Relaxed surfaces of HfN4Ge2 (P-3m1)

Miller indices refer to the conventional cell with roughly a = 3.2 Å, c = 10.1 Å. A slab's termination, or an adsorbate's site, needn't be the most stable one. Unless it was free, the lattice is the bulk crystal's, which may come from another functional.

A (0001) slab (2 Ge, 1 Hf and 4 N atoms), relaxed in r2SCAN:
7
Lattice="3.1447 0 0 -1.5723 2.7234 0 0 0 22.1321" pbc="T T F"
N 0 1.816 7.494
Ge 1.572 0.908 8.042
N 1.572 0.908 9.9
Hf 0 0 11.066
N 0 1.816 12.232
Ge 0 1.816 14.09
N 1.572 0.908 14.639

A (0001) slab with H added as an adsorbate (8 Ge, 1 H, 4 Hf and 16 N atoms), relaxed in r2SCAN with the first 16 atoms held:
29
Lattice="6.2893 0 0 -3.1447 5.4467 0 0 0 22.1321" pbc="T T F"
N 0 1.816 6.244
N 3.145 1.816 6.244
N -1.572 4.539 6.244
N 1.572 4.539 6.244
Ge 1.572 0.908 6.792
Ge 4.717 0.908 6.792
Ge 0 3.631 6.792
Ge 3.145 3.631 6.792
N 1.572 0.908 8.65
N 4.717 0.908 8.65
N 0 3.631 8.65
N 3.145 3.631 8.65
Hf 0 0 9.816
Hf 3.145 0 9.816
Hf -1.572 2.723 9.816
Hf 1.572 2.723 9.816
N 0.011 1.809 11.023
N 3.135 1.81 11.023
N 1.572 4.539 11.012
N -1.572 4.551 11.023
Ge -0.07 1.855 12.822
Ge 3.213 1.855 12.823
Ge -1.573 4.458 12.822
Ge 1.572 4.538 12.836
N 1.572 0.907 13.443
N 4.717 0.904 13.459
N 0.002 3.632 13.459
N 3.142 3.632 13.459
H 1.57 0.906 14.466
